Relaxed point defects in TiSn7O16 (Immm)

Each is one defect in a periodic cell, named by the atoms that it adds and removes. Nearby atoms may have rearranged, and its site needn't be the most stable one. Unless it was free, the lattice is the bulk crystal's, which may come from another functional.

One interstitial P atom (O64PSn28Ti4, charge +5), loosely relaxed in r2SCAN:
97
Lattice="-6.7004 6.7078 0 6.7004 6.7078 0 0 0 -12.6915" pbc="T T T"
O -4.751 6.645 -12.659
O 4.7 6.743 -12.674
O 1.382 3.47 -12.65
O -1.259 10.085 -12.65
O 0.04 1.319 -11.273
Sn -0.031 3.422 -11.152
O -0.047 5.45 -11.183
Sn -3.297 6.671 -11.167
Sn 3.261 6.806 -11.19
O 0.034 7.965 -11.173
Sn 0.124 9.959 -11.152
O -3.288 4.656 -11.087
O -3.363 8.749 -11.148
O 3.322 8.8 -11.098
O 3.78 4.736 -10.765
O -0.45 12.001 -10.685
Sn 0.187 0.31 -9.594
Sn -0.014 6.681 -9.561
O -1.282 3.246 -9.524
O 1.245 3.348 -9.52
Sn -3.322 3.379 -9.485
P 5.029 5.033 -9.515
O -4.577 6.735 -9.53
O 2.058 6.698 -9.544
O 4.713 6.692 -9.535
O -2.054 6.817 -9.522
Sn -3.522 9.756 -9.452
O -1.347 10.082 -9.499
O 1.304 10.075 -9.502
O 3.811 4.769 -8.34
O -0.412 12.037 -8.267
O -0.054 5.408 -7.958
O 0.034 1.319 -7.901
Sn -0.035 3.395 -7.883
O -3.292 4.616 -7.866
Sn -3.306 6.643 -7.894
Sn 3.235 6.813 -7.892
O 0.047 7.969 -7.947
O 3.324 8.807 -7.872
Sn 0.108 9.962 -7.85
O -3.378 8.746 -7.774
O 1.414 3.423 -6.387
O -4.72 6.594 -6.397
O 4.619 6.697 -6.394
O -1.334 10.024 -6.37
O -1.329 3.33 -6.322
Ti -3.295 3.353 -6.291
O 2.012 6.557 -6.344
O -2.062 6.733 -6.313
Sn -0.033 6.675 -6.324
Sn 6.641 6.726 -6.334
O 1.378 10.158 -6.329
Ti -3.305 9.929 -6.173
O 3.326 8.753 -4.863
O 0.031 1.322 -4.776
Sn 0.045 3.372 -4.763
O -3.313 4.594 -4.828
O 3.412 4.594 -4.829
Sn -3.39 6.631 -4.762
Sn 3.335 6.674 -4.764
O 0.047 8.025 -4.778
O -3.379 8.736 -4.806
Sn 0.023 10.063 -4.76
O -0.074 12.106 -4.797
O -0.033 5.404 -4.732
O -1.268 3.315 -3.168
O 1.352 3.38 -3.169
O -4.692 6.683 -3.187
O -2.071 6.748 -3.186
O 2.037 6.664 -3.178
O 4.648 6.739 -3.185
Sn 6.676 6.702 -3.204
Sn -0.02 6.753 -3.161
O -1.287 10.034 -3.168
Sn 3.381 10.021 -3.193
Sn -3.315 10.069 -3.155
O 1.325 10.109 -3.173
O 0.041 1.33 -1.551
Sn 0.052 3.436 -1.593
O -3.308 4.659 -1.62
O 3.433 4.666 -1.561
Sn -3.384 6.69 -1.593
Sn 3.342 6.708 -1.593
O -3.37 8.739 -1.583
O 3.314 8.747 -1.575
Sn 0.026 10.098 -1.588
O -0.022 5.473 -1.526
O 0.037 8.021 -1.49
O -0.047 12.18 -1.526
Ti -0.028 0.14 -0.185
Ti -0.036 6.714 -0.062
O -1.276 3.334 -0.043
Sn -3.308 3.386 -0.028
O 1.989 6.615 -0.021
O -2.006 6.735 -0.036
Sn -3.28 10.042 -0.029
O 1.349 10.214 -0.007

One interstitial P atom (O64PSn28Ti4, atomic moments summing to 0.7 μB), loosely relaxed in r2SCAN:
97
Lattice="-6.7004 6.7078 0 6.7004 6.7078 0 0 0 -12.6915" pbc="T T T"
Sn -3.32 3.348 -12.688
O -4.703 6.618 -12.669
O -1.993 6.743 -12.685
O -0.716 1.209 -11.791
O 0.006 5.662 -11.154
O 0.036 8.059 -11.174
O -0.008 12.116 -11.166
Sn -0.001 3.749 -11.092
O -3.287 4.634 -11.079
O 3.35 4.644 -11.07
Sn -3.303 6.674 -11.092
Sn 3.388 6.694 -11.135
O 3.363 8.744 -11.094
O -3.418 8.751 -11.06
Sn 0.033 10.073 -11.107
P 0.645 1.513 -11.002
Sn -3.324 3.349 -9.462
O -1.281 3.419 -9.489
O 2.091 6.733 -9.511
O 4.695 6.671 -9.516
O -1.987 6.779 -9.503
Sn 0.052 6.83 -9.502
O -1.271 10.067 -9.496
O 1.327 10.091 -9.489
O 1.369 3.623 -9.388
O -4.538 6.476 -9.428
Sn -3.317 10.091 -9.442
Sn 0.058 13.265 -9.398
O 0.049 1.307 -7.872
Sn 0.027 3.38 -7.886
O -0.025 5.453 -7.932
Sn -3.271 6.697 -7.881
Sn 3.398 6.711 -7.916
O 0.05 8.04 -7.885
O 3.38 8.773 -7.85
Sn 0.025 10.047 -7.876
O -3.281 4.609 -7.803
O 3.442 4.646 -7.799
O -3.346 8.778 -7.844
O -0.004 12.064 -7.827
Ti -3.324 3.355 -6.322
O -1.321 3.351 -6.324
O 1.376 3.383 -6.321
Sn -6.665 6.729 -6.294
O -4.629 6.681 -6.328
O -2.001 6.719 -6.301
Sn 0.037 6.697 -6.323
O 2.069 6.696 -6.349
O 4.697 6.723 -6.331
O -1.328 10.025 -6.318
Ti -3.332 10.065 -6.325
O 1.381 10.056 -6.32
Sn 0.02 3.362 -4.763
O -3.322 4.617 -4.814
O 3.371 4.619 -4.824
Sn 3.372 6.693 -4.775
O -3.352 8.759 -4.832
O 3.374 8.766 -4.823
Sn 0.022 10.048 -4.763
O 0.024 1.325 -4.736
O 0.008 5.394 -4.741
Sn -3.338 6.688 -4.747
O 0.024 7.999 -4.739
O 0.014 12.103 -4.737
Sn 0.001 0.022 -3.171
O 1.307 3.342 -3.172
O -1.287 3.362 -3.163
O -4.647 6.695 -3.169
Sn -0.012 6.687 -3.154
O 2.032 6.714 -3.199
O 4.649 6.706 -3.186
Sn -3.346 10.013 -3.208
O -1.296 10.004 -3.182
O 1.328 10.022 -3.171
Sn 3.372 10.031 -3.192
O -2.047 6.707 -3.15
O 3.339 4.624 -1.661
Sn 0.01 3.331 -1.572
O -3.362 4.641 -1.605
Sn -3.366 6.688 -1.552
Sn 3.305 6.666 -1.611
O -3.358 8.735 -1.571
O 3.409 8.726 -1.571
Sn 0.009 10.032 -1.595
O -0.03 12.065 -1.645
O 0.003 1.239 -1.549
O 0.01 5.467 -1.506
O 0.01 8.004 -1.541
O 1.344 3.521 -0.065
O 4.599 6.36 -0.094
Ti 0.016 6.802 -0.06
Ti -0.116 13.18 -0.11
Sn 3.369 3.384 -0.009
O -1.293 3.562 -0.008
O 1.988 6.739 -0.004
O -1.296 10.059 0
O 1.33 10.091 -0.014

One interstitial P atom (O64PSn28Ti4, charge +2, atomic moments summing to 0.9 μB), loosely relaxed in r2SCAN:
97
Lattice="-6.7004 6.7078 0 6.7004 6.7078 0 0 0 -12.6915" pbc="T T T"
O 0.227 1.228 -11.463
O -0.035 8 -11.163
Sn -0.072 3.527 -11.097
O -3.322 4.644 -11.084
O 3.328 4.662 -11.073
O -0.092 5.523 -11.113
Sn -3.216 6.667 -11.052
Sn 3.269 6.712 -11.089
O -3.26 8.749 -11.093
O 3.295 8.754 -11.108
Sn -0.008 9.997 -11.067
O -0.066 12.069 -11.009
O 1.279 3.311 -9.567
O -4.634 6.731 -9.554
O 4.684 6.794 -9.561
O -1.314 3.269 -9.525
Sn -6.671 6.705 -9.498
O 2.048 6.723 -9.483
Sn 0.015 6.766 -9.496
O -1.312 10.028 -9.487
Sn 3.333 10.032 -9.471
Sn -3.356 10.05 -9.472
O 1.3 10.052 -9.5
O -2.021 6.731 -9.447
O 0.009 5.394 -7.957
O 0.039 1.31 -7.948
Sn 0.009 3.358 -7.914
O -3.343 4.637 -7.873
O 3.356 4.646 -7.876
Sn -3.351 6.713 -7.9
Sn 3.384 6.714 -7.916
O 0.022 8.026 -7.903
Sn -0.006 10.067 -7.897
O 0.004 12.112 -7.936
O -3.382 8.784 -7.843
O 3.354 8.779 -7.842
Ti -3.35 3.372 -6.35
O -1.34 3.349 -6.348
O 1.353 3.372 -6.348
Ti 3.349 3.369 -6.348
Sn -6.686 6.703 -6.348
O -4.665 6.691 -6.349
O -2.024 6.704 -6.348
Sn 0.024 6.68 -6.347
O 2.065 6.688 -6.348
O 4.693 6.714 -6.348
O -1.363 10.081 -6.348
O 1.357 10.096 -6.349
O -3.382 8.784 -4.854
O 3.355 8.779 -4.854
Sn 0.009 3.358 -4.782
O -3.342 4.637 -4.824
O 3.357 4.647 -4.82
Sn -3.35 6.712 -4.797
Sn 3.384 6.715 -4.779
O 0.023 8.026 -4.792
Sn -0.004 10.067 -4.799
O 0.006 12.113 -4.76
O 0.04 1.31 -4.748
O 0.009 5.394 -4.739
O -2.021 6.731 -3.251
O -1.314 3.269 -3.172
Sn -6.67 6.706 -3.197
O 2.048 6.723 -3.213
Sn 0.015 6.766 -3.199
O -1.312 10.028 -3.21
Sn 3.333 10.033 -3.227
Sn -3.356 10.051 -3.225
O 1.301 10.052 -3.196
O 1.28 3.311 -3.129
O -4.634 6.73 -3.143
O 4.685 6.794 -3.135
O -0.073 12.068 -1.688
Sn -0.072 3.528 -1.6
O -3.321 4.644 -1.613
O 3.328 4.663 -1.622
O -0.094 5.523 -1.583
Sn -3.214 6.668 -1.646
Sn 3.27 6.713 -1.607
O -3.257 8.75 -1.605
O 3.297 8.754 -1.589
Sn -0.009 9.996 -1.629
O -0.036 8 -1.534
O 0.229 1.226 -1.238
O -1.337 3.328 -0.002
Sn 3.335 3.386 -0.003
O 1.228 3.7 -0.002
O -4.815 6.484 -0.002
O -2.047 6.701 -0.002
Ti 0.015 6.737 -0.002
O 1.959 6.709 -0.002
O 4.559 6.683 -0.001
P -5.362 8.022 -0.004
O 1.266 10.136 -0.003
Sn 3.307 10.053 -0.003
O -1.285 10.344 -0.002
Ti -0.384 12.789 -0.003

One interstitial P atom (O64PSn28Ti4, charge +4, atomic moments summing to 0.7 μB), loosely relaxed in r2SCAN:
97
Lattice="-6.7004 6.7078 0 6.7004 6.7078 0 0 0 -12.6915" pbc="T T T"
O 0.266 1.303 -11.465
O -0.008 5.499 -11.182
O -0.021 7.982 -11.193
O -3.355 8.757 -11.152
O -3.329 4.65 -11.092
O 3.296 4.676 -11.103
Sn -3.235 6.67 -11.063
Sn 3.28 6.73 -11.083
O 3.325 8.763 -11.11
Sn 0.019 9.995 -11.071
O -0.034 12.104 -11.07
Sn -0.15 3.527 -11.047
O 1.249 3.323 -9.581
O -4.636 6.725 -9.562
O 4.698 6.778 -9.577
O -1.348 3.273 -9.493
Sn 3.317 3.35 -9.482
Sn -6.664 6.675 -9.471
O -2.011 6.732 -9.483
Sn 0.023 6.738 -9.502
O 2.053 6.72 -9.492
O -1.327 10.028 -9.535
Sn 3.307 10.044 -9.459
O 1.283 10.056 -9.504
O 0.037 1.298 -7.951
O 0.001 5.383 -7.964
Sn -0.002 3.344 -7.898
O -3.352 4.642 -7.871
O 3.355 4.641 -7.885
Sn -3.337 6.715 -7.903
Sn 3.385 6.714 -7.911
O 0.016 8.01 -7.922
O -3.386 8.787 -7.866
Sn -0.033 10.042 -7.899
O -0.007 12.086 -7.933
O 3.339 8.777 -7.846
O -1.352 3.338 -6.348
O 1.353 3.365 -6.348
Ti 3.339 3.364 -6.349
Sn -6.679 6.689 -6.348
O -4.657 6.696 -6.348
O -2.017 6.714 -6.348
Sn 0.027 6.674 -6.348
O 2.062 6.678 -6.348
O 4.696 6.71 -6.348
O -1.381 10.057 -6.348
O 1.337 10.077 -6.348
Ti 3.324 10.072 -6.349
O 3.34 8.777 -4.851
Sn -0.001 3.344 -4.798
O -3.352 4.642 -4.826
O 3.355 4.641 -4.812
Sn -3.336 6.715 -4.794
Sn 3.385 6.714 -4.785
O 0.015 8.009 -4.773
O -3.385 8.787 -4.831
Sn -0.032 10.042 -4.797
O -0.007 12.086 -4.764
O 0.037 1.298 -4.745
O 0.001 5.383 -4.732
O -1.348 3.272 -3.204
Sn 3.317 3.351 -3.215
Sn -6.664 6.675 -3.226
O -2.011 6.73 -3.213
Sn 0.023 6.738 -3.194
O 2.053 6.72 -3.204
O -1.326 10.029 -3.161
Sn 3.308 10.044 -3.237
O 1.284 10.056 -3.192
O 1.25 3.323 -3.115
O -4.635 6.726 -3.135
O 4.698 6.777 -3.119
Sn -0.15 3.527 -1.65
O -3.329 4.65 -1.604
O 3.295 4.676 -1.594
Sn -3.235 6.67 -1.633
Sn 3.28 6.73 -1.613
O 3.326 8.763 -1.586
Sn 0.019 9.995 -1.625
O -0.033 12.104 -1.627
O -0.008 5.499 -1.513
O -0.021 7.982 -1.502
O -3.351 8.758 -1.546
O 0.267 1.304 -1.232
P 1.293 1.511 -0.002
O 1.244 3.25 -0.002
O -1.326 3.358 -0.002
O -4.807 6.64 -0.002
O -2.03 6.714 -0.002
O 1.984 6.725 -0.002
O 4.645 6.666 -0.002
Ti 0.027 6.768 -0.002
Sn -3.216 10.146 -0.003
O 1.28 10.141 -0.002
Sn 3.307 10.06 -0.003
O -1.225 10.346 -0.002
Ti -0.319 12.883 -0.003

One interstitial Co atom (CoO64Sn28Ti4, charge +3), loosely relaxed in r2SCAN:
97
Lattice="-6.7004 6.7078 0 6.7004 6.7078 0 0 0 -12.6915" pbc="T T T"
O 0.246 1.328 -11.371
O -3.643 8.707 -11.338
O -0.01 5.468 -11.166
O 0.062 7.982 -11.199
Sn -0.078 3.448 -11.08
O -3.29 4.617 -11.08
Sn -3.243 6.625 -11.1
Sn 3.335 6.74 -11.086
O 3.32 8.76 -11.105
Sn 0.034 10.025 -11.092
O -0.04 12.136 -11.14
O 3.389 4.679 -11.036
O -4.606 6.705 -9.554
O 4.709 6.801 -9.556
O -1.346 9.965 -9.57
O -1.318 3.28 -9.506
Sn 3.307 3.336 -9.466
O 1.28 3.362 -9.541
Sn -6.639 6.743 -9.535
Sn 0.036 6.738 -9.522
O 2.075 6.706 -9.499
O -2.012 6.807 -9.52
Sn 3.334 10.034 -9.458
O 1.291 10.081 -9.509
O -0.013 5.406 -7.96
O -0.013 12.113 -7.974
O 0.062 1.311 -7.942
Sn -0.004 3.361 -7.901
O -3.326 4.641 -7.873
O 3.38 4.639 -7.875
Sn -3.328 6.712 -7.914
Sn 3.394 6.715 -7.915
O 0.034 8.027 -7.932
O -3.379 8.781 -7.863
Sn -0.03 10.067 -7.913
O 3.338 8.781 -7.839
O -1.35 3.348 -6.348
O 1.36 3.395 -6.348
Ti 3.339 3.393 -6.348
Sn -6.671 6.688 -6.346
O -4.644 6.679 -6.347
O -2.016 6.727 -6.347
Sn 0.031 6.702 -6.347
O 2.07 6.673 -6.347
O 4.701 6.71 -6.348
O -1.367 10.072 -6.347
O 1.338 10.106 -6.347
Ti 3.325 10.084 -6.347
O 3.339 8.78 -4.856
O 0.061 1.312 -4.752
Sn -0.004 3.361 -4.795
O -3.326 4.641 -4.821
O 3.38 4.639 -4.821
Sn -3.328 6.712 -4.781
Sn 3.394 6.715 -4.781
O 0.034 8.026 -4.763
O -3.379 8.781 -4.832
Sn -0.029 10.066 -4.782
O -0.012 5.406 -4.735
O -0.013 12.112 -4.722
O -1.317 3.28 -3.189
Sn 3.308 3.336 -3.23
O 1.28 3.362 -3.154
Sn -6.639 6.742 -3.161
Sn 0.037 6.738 -3.173
O 2.076 6.705 -3.196
O -2.011 6.806 -3.175
Sn 3.334 10.034 -3.237
O 1.292 10.08 -3.186
O -4.606 6.705 -3.14
O 4.709 6.8 -3.138
O -1.346 9.965 -3.125
O 3.389 4.678 -1.658
Sn -0.079 3.45 -1.614
O -3.29 4.616 -1.616
Sn -3.242 6.624 -1.595
Sn 3.335 6.74 -1.608
O 3.321 8.76 -1.59
Sn 0.035 10.025 -1.604
O -0.041 12.137 -1.555
O -0.01 5.468 -1.529
O 0.062 7.982 -1.496
O -3.644 8.707 -1.356
O 0.25 1.329 -1.323
O -1.317 3.345 -0.002
O 1.308 3.459 -0.002
Sn 3.477 3.579 0
O -4.66 6.546 -0.002
O 2.039 6.643 -0.001
O -1.958 6.715 -0.001
Ti 0.05 6.731 -0.002
O 4.684 6.66 -0.002
Co -5.057 8.344 -0.001
Sn 3.339 10.049 -0.002
O -1.256 10.077 -0.002
O 1.308 10.144 -0.002
Ti -0.158 13.163 -0.001

One interstitial Co atom (CoO64Sn28Ti4, charge +1, atomic moments summing to 2 μB), loosely relaxed in r2SCAN:
97
Lattice="-6.7004 6.7078 0 6.7004 6.7078 0 0 0 -12.6915" pbc="T T T"
O -1.331 3.341 -12.686
O 1.278 3.479 -12.687
Sn 3.415 3.474 -12.684
O -4.615 6.408 -12.686
O -1.964 6.721 -12.685
Ti 0.036 6.727 -12.685
O 2.009 6.655 -12.686
O 4.667 6.683 -12.686
O -1.287 10.049 -12.685
Sn 3.331 10.045 -12.687
O 1.302 10.1 -12.685
Ti -0.083 13.237 -12.685
O 0.042 1.318 -11.178
O -0.036 5.457 -11.158
O 0.036 7.986 -11.182
O -3.504 8.722 -11.181
Sn -0.08 3.417 -11.073
O -3.278 4.604 -11.06
O 3.377 4.659 -11.052
Sn -3.269 6.63 -11.096
Sn 3.349 6.712 -11.099
O 3.313 8.744 -11.091
Sn 0.01 10.046 -11.09
O -0.045 12.114 -11.122
Sn 0.018 0.027 -9.536
O -1.329 3.32 -9.477
O 1.277 3.378 -9.518
O -4.628 6.678 -9.533
Sn 0.02 6.726 -9.524
O 2.055 6.692 -9.507
O 4.662 6.749 -9.513
O -2.025 6.757 -9.498
Sn -3.383 10.011 -9.482
O -1.331 9.982 -9.528
Sn 3.33 10.021 -9.456
O 1.291 10.063 -9.501
O -0.022 12.109 -7.954
O 0.035 1.305 -7.925
Sn -0.006 3.354 -7.897
O -3.347 4.621 -7.852
O 3.362 4.61 -7.867
O -0.017 5.403 -7.943
Sn -3.354 6.693 -7.911
Sn 3.361 6.687 -7.912
O 0.023 8.017 -7.924
Sn -0.026 10.063 -7.907
O -3.384 8.763 -7.846
O 3.324 8.761 -7.831
O -1.358 3.343 -6.341
O 1.349 3.382 -6.341
Ti 3.335 3.366 -6.34
O -4.664 6.667 -6.34
O -2.039 6.709 -6.34
Sn 0.005 6.699 -6.34
O 2.045 6.658 -6.34
O 4.67 6.692 -6.34
O -1.368 10.056 -6.34
O 1.331 10.087 -6.341
Ti 3.326 10.062 -6.341
Sn 0.004 13.397 -6.34
O 3.324 8.76 -4.85
O 0.036 1.305 -4.756
Sn -0.006 3.355 -4.785
O -3.348 4.621 -4.827
O 3.362 4.61 -4.814
Sn -3.354 6.693 -4.769
Sn 3.361 6.687 -4.768
O 0.024 8.017 -4.756
O -3.385 8.763 -4.834
Sn -0.026 10.063 -4.773
O -0.017 5.403 -4.738
O -0.022 12.109 -4.726
O -1.329 3.318 -3.206
O 1.277 3.38 -3.162
Sn 0.02 6.727 -3.156
O 2.056 6.689 -3.173
O 4.662 6.749 -3.167
O -2.025 6.758 -3.183
Sn -3.384 10.01 -3.198
O -1.332 9.981 -3.151
Sn 3.33 10.02 -3.225
O 1.29 10.063 -3.179
Sn 0.019 0.028 -3.144
O -4.627 6.677 -3.147
Sn -0.082 3.42 -1.609
O -3.275 4.604 -1.621
O 3.379 4.657 -1.627
Sn -3.268 6.629 -1.584
Sn 3.349 6.711 -1.58
O 3.312 8.743 -1.59
Sn 0.01 10.046 -1.589
O -0.046 12.115 -1.558
O 0.042 1.321 -1.505
O -0.038 5.458 -1.523
O 0.035 7.987 -1.498
O -3.509 8.721 -1.497
Co 1.466 1.519 -0.001

One interstitial Co atom (CoO64Sn28Ti4, charge +2, atomic moments summing to 1 μB), loosely relaxed in r2SCAN:
97
Lattice="-6.7004 6.7078 0 6.7004 6.7078 0 0 0 -12.6915" pbc="T T T"
O 0.151 1.319 -11.27
O -0.017 5.463 -11.169
O 0.058 7.988 -11.193
O -3.535 8.734 -11.236
O -0.041 12.136 -11.152
Sn -0.076 3.433 -11.077
O -3.279 4.624 -11.079
O 3.39 4.677 -11.052
Sn -3.245 6.642 -11.096
Sn 3.343 6.733 -11.094
O 3.322 8.759 -11.101
Sn 0.032 10.042 -11.096
O -1.325 9.984 -9.553
O -1.318 3.301 -9.493
O 1.285 3.38 -9.534
O -4.609 6.694 -9.548
Sn 0.035 6.736 -9.526
O 2.071 6.7 -9.505
Sn -6.655 6.751 -9.545
O -2.009 6.787 -9.508
O 4.692 6.784 -9.54
Sn -3.377 10.025 -9.483
Sn 3.338 10.037 -9.461
O 1.299 10.086 -9.51
O -0.012 5.411 -7.954
O -0.014 12.12 -7.973
O 0.059 1.315 -7.939
Sn 0.004 3.364 -7.9
O -3.327 4.638 -7.867
O 3.382 4.628 -7.878
Sn -3.334 6.709 -7.912
Sn 3.385 6.706 -7.917
O 0.042 8.03 -7.933
O -3.376 8.778 -7.857
Sn -0.02 10.074 -7.913
O 3.333 8.777 -7.839
O -1.347 3.348 -6.348
O 1.363 3.399 -6.347
Ti 3.345 3.388 -6.347
Sn -6.677 6.694 -6.349
O -4.649 6.674 -6.347
O -2.019 6.728 -6.347
Sn 0.026 6.71 -6.347
O 2.066 6.664 -6.348
O 4.693 6.71 -6.348
O -1.36 10.069 -6.347
O 1.342 10.109 -6.347
Ti 3.331 10.077 -6.347
O 3.333 8.776 -4.856
O 0.058 1.315 -4.759
Sn 0.003 3.364 -4.795
O -3.327 4.638 -4.828
O 3.382 4.627 -4.815
Sn -3.335 6.709 -4.782
Sn 3.384 6.705 -4.778
O 0.041 8.029 -4.761
O -3.377 8.778 -4.835
Sn -0.022 10.073 -4.781
O -0.012 5.411 -4.741
O -0.015 12.12 -4.724
Sn 0.043 0.043 -3.153
O -1.319 3.302 -3.203
O 1.284 3.379 -3.161
Sn 0.035 6.735 -3.168
O 2.07 6.699 -3.19
O -2.01 6.789 -3.185
O 4.689 6.781 -3.156
Sn -3.38 10.026 -3.209
Sn 3.337 10.036 -3.234
O 1.298 10.085 -3.185
O -4.611 6.694 -3.148
O -1.328 9.981 -3.141
Sn -0.077 3.431 -1.619
O -3.28 4.623 -1.616
O 3.39 4.676 -1.641
Sn -3.246 6.64 -1.598
Sn 3.343 6.732 -1.601
O 3.322 8.759 -1.594
Sn 0.032 10.041 -1.599
O -0.018 5.462 -1.525
O 0.058 7.987 -1.501
O -0.041 12.135 -1.545
O 0.14 1.317 -1.433
O -3.548 8.73 -1.448
Co 1.603 1.609 -0.002
O -1.316 3.339 -0.002
O 1.298 3.44 -0.001
Sn 3.468 3.529 0
O -4.649 6.53 -0.001
O -1.96 6.725 -0.002
Ti 0.048 6.735 -0.001
O 2.03 6.656 -0.002
O 4.68 6.683 -0.002
O -1.256 10.06 -0.002
O 1.316 10.13 -0.002
Sn 3.343 10.052 -0.002
Ti -0.128 13.228 -0.004

One interstitial Co atom (CoO64Sn28Ti4, charge +4, atomic moments summing to 0.9 μB), loosely relaxed in r2SCAN:
97
Lattice="-6.7004 6.7078 0 6.7004 6.7078 0 0 0 -12.6915" pbc="T T T"
O 0.269 1.333 -11.38
O -3.662 8.702 -11.35
O -0.014 5.469 -11.166
O 0.067 7.981 -11.197
Sn -0.082 3.454 -11.083
O -3.283 4.616 -11.081
Sn -3.24 6.621 -11.101
Sn 3.334 6.743 -11.087
O 3.316 8.759 -11.104
Sn 0.034 10.021 -11.095
O -0.045 12.135 -11.139
O 3.393 4.682 -11.033
O -4.605 6.7 -9.553
O 4.712 6.804 -9.555
O -1.349 9.96 -9.57
O -1.317 3.276 -9.504
Sn 3.306 3.345 -9.467
O 1.28 3.363 -9.542
Sn -6.638 6.736 -9.534
Sn 0.038 6.737 -9.524
O 2.077 6.702 -9.494
O -2.012 6.812 -9.517
Sn 3.333 10.035 -9.465
O 1.289 10.086 -9.507
O -0.014 5.403 -7.957
O -0.015 12.11 -7.968
O 0.067 1.309 -7.942
Sn -0.004 3.356 -7.905
O -3.324 4.642 -7.87
O 3.381 4.641 -7.868
Sn -3.328 6.716 -7.915
Sn 3.399 6.718 -7.916
O 0.038 8.025 -7.929
O -3.385 8.786 -7.862
Sn -0.035 10.065 -7.919
O 3.337 8.784 -7.836
O -1.353 3.345 -6.347
Ti -3.376 3.379 -6.347
O 1.358 3.393 -6.347
Ti 3.34 3.391 -6.348
Sn -6.671 6.689 -6.347
O -4.643 6.678 -6.347
O -2.015 6.731 -6.347
Sn 0.031 6.701 -6.347
O 2.072 6.675 -6.348
O 4.702 6.718 -6.347
O -1.368 10.065 -6.347
O 1.337 10.104 -6.348
O 3.334 8.784 -4.859
O 0.069 1.309 -4.752
Sn -0.003 3.356 -4.79
O -3.326 4.642 -4.824
O 3.381 4.641 -4.827
Sn -3.327 6.716 -4.78
Sn 3.398 6.717 -4.779
O 0.038 8.025 -4.765
O -3.385 8.786 -4.832
Sn -0.035 10.064 -4.776
O -0.014 5.403 -4.738
O -0.014 12.109 -4.727
O -1.317 3.274 -3.191
Sn 3.307 3.345 -3.229
O 1.28 3.364 -3.153
Sn -6.639 6.735 -3.16
Sn 0.037 6.737 -3.17
O 2.077 6.7 -3.202
O -2.012 6.812 -3.178
Sn 3.333 10.034 -3.23
O 1.29 10.084 -3.188
O -4.605 6.701 -3.142
O 4.711 6.805 -3.14
O -1.349 9.961 -3.125
O 3.392 4.68 -1.661
Sn -0.081 3.454 -1.612
O -3.283 4.616 -1.614
Sn -3.24 6.621 -1.593
Sn 3.333 6.742 -1.608
O 3.313 8.759 -1.591
Sn 0.035 10.021 -1.6
O -0.043 12.135 -1.556
O -0.013 5.469 -1.529
O 0.067 7.981 -1.498
O 0.27 1.332 -1.316
O -3.665 8.701 -1.343
O -1.317 3.332 -0.002
O 1.311 3.458 -0.001
Sn 3.476 3.589 -0.001
O -4.662 6.551 -0.002
O 2.04 6.637 -0.002
O -1.958 6.722 -0.002
Ti 0.054 6.736 -0.002
O 4.688 6.667 -0.002
Co -5.057 8.347 -0.001
Sn 3.336 10.047 -0.001
O -1.26 10.072 -0.002
O 1.308 10.152 -0.002
Ti -0.163 13.152 -0.002
